Relaxed structures from a DFT study of the Σ21 (4-21)[11-2] symmetric tilt grain boundary in fcc Au

They can include metastable forms and reference structures, such as a clean host or a free molecule. Learned potentials proposed many of the starting structures, and made any amorphous part.

One form of the boundary (Au54), relaxed in r2SCAN:
{"group": "P2_1/c", "cell": {"a": 5.051, "b": 24.946, "c": 9.223, "beta": 123.21}, "sites": [["Au", "2c", 0, 0, 0.5], ["Au", "4e", 0.0466, 0.0358, 0.2131], ["Au", "4e", 0.0949, 0.0726, 0.9297], ["Au", "4e", 0.1533, 0.1082, 0.6423], ["Au", "4e", 0.1911, 0.1443, 0.3592], ["Au", "4e", 0.1982, 0.1843, 0.0663], ["Au", "4e", 0.2397, 0.695, 0.0708], ["Au", "4e", 0.2418, 0.7291, 0.3535], ["Au", "4e", 0.2624, 0.662, 0.7842], ["Au", "4e", 0.3238, 0.2186, 0.7709], ["Au", "4e", 0.3461, 0.6264, 0.5039], ["Au", "4e", 0.3846, 0.5898, 0.2183], ["Au", "4e", 0.4244, 0.554, 0.9297], ["Au", "4e", 0.4763, 0.5182, 0.6431]]}

One form of the boundary (Au110), relaxed in r2SCAN:
110
Lattice="5.0514 7.7162 0 -5.0514 7.7162 0 0 0 25.3994" pbc="T T T"
Au -0.573 4.609 0.277
Au -0.561 12.33 0.258
Au 0.291 9.583 0.625
Au 0.305 1.851 0.652
Au -3.93 6.772 1.201
Au 1.106 6.759 1.169
Au 1.987 4.062 1.565
Au 1.992 11.804 1.605
Au 2.809 8.97 1.916
Au -2.247 8.95 2.012
Au 3.584 6.235 2.648
Au -1.427 6.287 2.718
Au -0.526 3.536 2.931
Au -0.512 11.294 2.921
Au 0.286 8.483 3.243
Au 0.152 0.703 3.285
Au 1.15 5.629 4.035
Au 1.097 13.472 4.006
Au 2.009 10.509 4.118
Au -3.021 10.641 4.104
Au 2.666 7.829 5.002
Au -1.541 4.871 5.314
Au -3.111 8.139 5.367
Au -0.495 2.189 5.516
Au -0.486 10.175 5.496
Au -1.261 12.977 5.517
Au -0.525 7.345 5.576
Au 2.14 10.687 6.832
Au -2.914 10.771 6.815
Au -3.759 5.862 6.891
Au 1.46 5.924 6.975
Au 0.501 0.864 7.695
Au 0.561 8.62 7.716
Au -0.353 3.754 7.92
Au -0.343 11.431 8.012
Au -1.22 6.437 8.226
Au 3.892 6.429 8.322
Au -1.973 9.141 8.95
Au 3.096 9.138 8.978
Au 2.205 4.239 9.343
Au 2.217 11.956 9.331
Au -3.652 6.93 9.756
Au 1.39 6.937 9.784
Au 0.554 2.044 10.28
Au 0.571 9.749 10.311
Au -0.323 4.783 10.63
Au -0.314 12.492 10.682
Au -1.123 7.51 11.118
Au 3.934 7.515 11.145
Au -1.959 10.283 11.61
Au 3.097 10.284 11.635
Au -2.83 5.314 11.998
Au 2.215 5.325 12.02
Au -3.659 8.103 12.49
Au 1.397 8.093 12.531
Au 0.561 3.102 12.958
Au 0.573 10.823 12.977
Au -0.291 5.849 13.325
Au -0.305 13.582 13.352
Au -1.106 8.674 13.869
Au 3.93 8.661 13.9
Au -1.992 3.628 14.305
Au -1.987 11.371 14.265
Au -2.809 6.462 14.615
Au 2.247 6.482 14.712
Au -3.584 9.197 15.347
Au 1.427 9.145 15.418
Au 0.512 4.139 15.621
Au 0.526 11.896 15.631
Au -0.286 6.949 15.942
Au -0.152 14.729 15.985
Au -1.097 1.961 16.705
Au -1.15 9.803 16.735
Au 3.021 4.791 16.804
Au -2.009 4.924 16.818
Au -2.666 7.603 17.702
Au 1.541 10.562 18.014
Au 3.111 7.293 18.067
Au 1.261 2.455 18.217
Au 0.486 5.258 18.196
Au 0.495 13.243 18.216
Au 0.525 8.087 18.275
Au -2.14 4.745 19.532
Au 2.914 4.662 19.515
Au 3.759 9.57 19.591
Au -1.46 9.509 19.674
Au -0.561 6.813 20.416
Au -0.501 14.568 20.395
Au 0.353 11.679 20.619
Au 0.343 4.001 20.712
Au 1.22 8.995 20.925
Au -3.892 9.004 21.022
Au 1.973 6.291 21.649
Au -3.096 6.294 21.677
Au -2.217 3.477 22.031
Au -2.205 11.193 22.043
Au -1.39 8.496 22.483
Au 3.652 8.502 22.456
Au -0.571 5.683 23.01
Au -0.554 13.388 22.98
Au 0.323 10.649 23.33
Au 0.314 2.94 23.381
Au -3.934 7.918 23.845
Au 1.123 7.922 23.817
Au -3.097 5.148 24.335
Au 1.959 5.15 24.309
Au -2.215 10.108 24.72
Au 2.83 10.118 24.698
Au -1.397 7.339 25.231
Au 3.659 7.329 25.19

One form of the boundary (Au56), relaxed in r2SCAN:
{"group": "P2_1", "cell": {"a": 5.051, "b": 25.831, "c": 7.716, "beta": 90.0}, "sites": [["Au", "2a", 0.003, 0.2761, 0.2605], ["Au", "2a", 0.0277, 0.8736, 0.8857], ["Au", "2a", 0.0347, 0.9747, 0.0254], ["Au", "2a", 0.0353, 0.0763, 0.1635], ["Au", "2a", 0.0419, 0.1739, 0.3179], ["Au", "2a", 0.097, 0.7119, 0.3446], ["Au", "2a", 0.1348, 0.4908, 0.6166], ["Au", "2a", 0.135, 0.3857, 0.7636], ["Au", "2a", 0.1364, 0.5952, 0.4669], ["Au", "2a", 0.1577, 0.2784, 0.9054], ["Au", "2a", 0.1913, 0.1703, 0.9542], ["Au", "2a", 0.2046, 0.9582, 0.6665], ["Au", "2a", 0.2079, 0.064, 0.8112], ["Au", "2a", 0.2132, 0.8525, 0.5179], ["Au", "2a", 0.2836, 0.3001, 0.5624], ["Au", "2a", 0.2935, 0.6185, 0.1183], ["Au", "2a", 0.2948, 0.4045, 0.404], ["Au", "2a", 0.2962, 0.5103, 0.2585], ["Au", "2a", 0.3281, 0.7259, 0.0096], ["Au", "2a", 0.3484, 0.8279, 0.1727], ["Au", "2a", 0.3639, 0.0442, 0.4546], ["Au", "2a", 0.3679, 0.938, 0.3085], ["Au", "2a", 0.3838, 0.1517, 0.6079], ["Au", "2a", 0.4608, 0.727, 0.6292], ["Au", "2a", 0.4615, 0.6282, 0.7698], ["Au", "2a", 0.4647, 0.5258, 0.9041], ["Au", "2a", 0.4689, 0.4229, 0.0453], ["Au", "2a", 0.4887, 0.3204, 0.1819]]}

One form of the boundary (Au114), relaxed in r2SCAN:
114
Lattice="5.0514 7.7162 0 -5.0514 7.7162 0 0 0 26.3222" pbc="T T T"
Au -3.366 6.586 0.225
Au 1.68 6.596 0.198
Au -2.526 3.858 0.609
Au 2.526 3.858 0.609
Au -1.68 8.837 1.021
Au 3.366 8.847 0.994
Au -0.835 13.742 1.542
Au -0.842 6.032 1.576
Au -0.001 11.035 1.944
Au -0.02 3.32 1.991
Au 0.84 8.305 2.34
Au -4.209 8.308 2.354
Au -3.366 5.465 2.93
Au 1.66 5.463 2.912
Au -2.525 10.496 3.285
Au 2.534 10.512 3.31
Au 3.363 7.7 3.641
Au -1.687 7.685 3.713
Au -0.9 12.706 4.359
Au -0.911 4.998 4.479
Au -0.006 10.017 4.633
Au -0.017 2.293 4.696
Au -4.306 7.165 4.952
Au 0.84 7.203 4.951
Au 1.721 4.397 5.713
Au 1.588 12.175 5.749
Au 2.496 9.236 5.825
Au -2.543 9.336 5.829
Au -0.075 0.821 7.19
Au -1.129 3.519 7.19
Au -0.128 6.008 7.19
Au 2.894 6.599 7.19
Au -2.722 6.798 7.19
Au -0.075 8.863 7.19
Au -0.878 11.713 7.19
Au 2.496 9.236 8.555
Au -2.543 9.336 8.551
Au 1.588 12.175 8.631
Au 1.721 4.397 8.667
Au -4.306 7.165 9.428
Au 0.84 7.203 9.429
Au -0.017 2.293 9.684
Au -0.006 10.017 9.747
Au -0.911 4.998 9.901
Au -0.9 12.706 10.021
Au -1.687 7.685 10.667
Au 3.363 7.7 10.739
Au -2.525 10.496 11.095
Au 2.534 10.512 11.07
Au -3.366 5.465 11.45
Au 1.66 5.463 11.468
Au -4.209 8.308 12.026
Au 0.84 8.305 12.04
Au -0.02 3.32 12.389
Au -0.001 11.035 12.436
Au -0.842 6.032 12.804
Au -0.835 13.742 12.838
Au -1.68 8.837 13.359
Au 3.366 8.847 13.386
Au -2.526 3.858 13.771
Au 2.526 3.858 13.771
Au -3.366 6.586 14.155
Au 1.68 6.596 14.182
Au 0.835 1.69 14.703
Au 0.842 9.4 14.737
Au 0.001 4.398 15.105
Au 0.02 12.113 15.152
Au -0.84 7.127 15.501
Au 4.209 7.124 15.515
Au -1.66 9.97 16.073
Au 3.366 9.968 16.091
Au 2.525 4.937 16.446
Au -2.534 4.92 16.471
Au -3.363 7.732 16.802
Au 1.687 7.748 16.874
Au 0.9 2.727 17.52
Au 0.911 10.435 17.64
Au 0.006 5.415 17.794
Au 0.017 13.14 17.858
Au -0.84 8.23 18.112
Au 4.306 8.268 18.113
Au -1.588 3.257 18.91
Au -1.721 11.035 18.874
Au 2.543 6.096 18.99
Au -2.496 6.197 18.986
Au 0.878 3.72 20.351
Au 0.075 6.569 20.351
Au 2.722 8.635 20.351
Au -2.894 8.834 20.351
Au 0.128 9.425 20.351
Au 1.129 11.913 20.351
Au 0.075 14.611 20.351
Au 2.543 6.096 21.712
Au -2.496 6.197 21.716
Au -1.588 3.257 21.792
Au -1.721 11.035 21.829
Au -0.84 8.23 22.59
Au 4.306 8.268 22.59
Au 0.017 13.14 22.845
Au 0.006 5.415 22.908
Au 0.911 10.435 23.063
Au 0.9 2.727 23.182
Au 1.687 7.748 23.828
Au -3.363 7.732 23.901
Au -2.534 4.92 24.231
Au 2.525 4.937 24.256
Au -1.66 9.97 24.629
Au 3.366 9.968 24.611
Au -0.84 7.127 25.201
Au 4.209 7.124 25.187
Au 0.001 4.398 25.597
Au 0.02 12.113 25.55
Au 0.835 1.69 25.999
Au 0.842 9.4 25.965

The cleaved cell (Au54), relaxed in r2SCAN:
54
Lattice="5.0514 0 0 0 7.7162 0 0 0 37.9456" pbc="T T F"
Au 1.817 0.802 7.137
Au 1.11 3.496 7.493
Au 0.38 6.218 7.794
Au 4.379 1.315 8.057
Au 3.669 4.091 8.51
Au 2.944 6.777 9.027
Au 2.125 1.922 9.674
Au 1.26 4.696 10.062
Au 0.403 7.463 10.457
Au 4.647 2.481 10.921
Au 3.803 5.233 11.345
Au 2.954 0.253 11.818
Au 2.12 3.046 12.296
Au 1.277 5.806 12.721
Au 0.445 0.843 13.184
Au 4.658 3.612 13.628
Au 3.803 6.366 14.072
Au 3 1.422 14.528
Au 2.151 4.148 14.975
Au 1.273 6.934 15.425
Au 0.522 1.949 15.884
Au 4.709 4.77 16.339
Au 3.749 7.525 16.787
Au 3.185 2.51 17.325
Au 2.201 5.299 17.598
Au 1.081 0.218 18.179
Au 0.765 3.12 18.442
Au 3.29 6.978 19.504
Au 3.607 4.076 19.767
Au 4.727 1.441 20.348
Au 0.659 6.368 20.621
Au 1.223 3.667 21.158
Au 2.184 0.912 21.607
Au 3.048 5.807 22.061
Au 3.799 3.076 22.521
Au 4.677 0.29 22.97
Au 0.475 5.28 23.418
Au 1.277 2.508 23.874
Au 2.132 7.47 24.317
Au 2.971 4.701 24.762
Au 3.803 1.948 25.224
Au 4.646 6.904 25.65
Au 0.428 4.112 26.128
Au 1.277 1.375 26.6
Au 2.122 6.339 27.025
Au 2.929 3.605 27.489
Au 3.786 0.838 27.884
Au 4.65 5.78 28.271
Au 0.418 2.919 28.918
Au 1.144 0.233 29.435
Au 1.854 5.173 29.888
Au 2.906 2.36 30.152
Au 3.635 7.354 30.452
Au 4.343 4.66 30.809

The cleaved cell (Au54), relaxed in r2SCAN:
54
Lattice="5.0514 0 0 0 7.7162 0 0 0 37.9456" pbc="T T F"
Au 3.972 4.3 7.107
Au 1.458 5.7 7.15
Au 3.991 6.944 7.497
Au 1.365 0.493 8.127
Au 1.339 3.25 8.216
Au 3.924 1.787 8.311
Au 3.737 4.154 9.813
Au 2.938 6.906 10.102
Au 2.059 1.895 10.568
Au 1.204 4.707 10.921
Au 0.402 7.429 11.352
Au 4.652 2.443 11.883
Au 3.803 5.281 12.346
Au 2.955 0.303 12.772
Au 2.136 3.063 13.222
Au 1.29 5.817 13.675
Au 0.454 0.861 14.127
Au 4.671 3.629 14.575
Au 3.811 6.388 15.018
Au 3.001 1.44 15.483
Au 2.162 4.162 15.927
Au 1.272 6.96 16.374
Au 0.516 1.976 16.824
Au 4.704 4.783 17.27
Au 3.753 7.534 17.725
Au 3.182 2.525 18.274
Au 2.189 5.329 18.539
Au 1.077 0.252 19.132
Au 0.763 3.15 19.39
Au 3.292 7 20.446
Au 3.59 4.106 20.698
Au 4.707 1.474 21.284
Au 0.661 6.402 21.569
Au 1.216 3.688 22.106
Au 2.177 0.935 22.559
Au 3.045 5.843 23.008
Au 3.797 3.112 23.466
Au 4.672 0.329 23.919
Au 0.47 5.322 24.346
Au 1.28 2.535 24.809
Au 2.13 7.504 25.274
Au 2.978 4.747 25.685
Au 3.809 1.959 26.165
Au 4.655 6.934 26.636
Au 0.447 4.187 27.06
Au 1.26 1.454 27.533
Au 2.112 6.39 27.925
Au 2.978 3.628 28.306
Au 3.8 0.767 28.945
Au 4.531 5.792 29.465
Au 0.18 3.022 29.926
Au 1.234 0.202 30.186
Au 1.969 5.199 30.502
Au 2.671 2.504 30.839
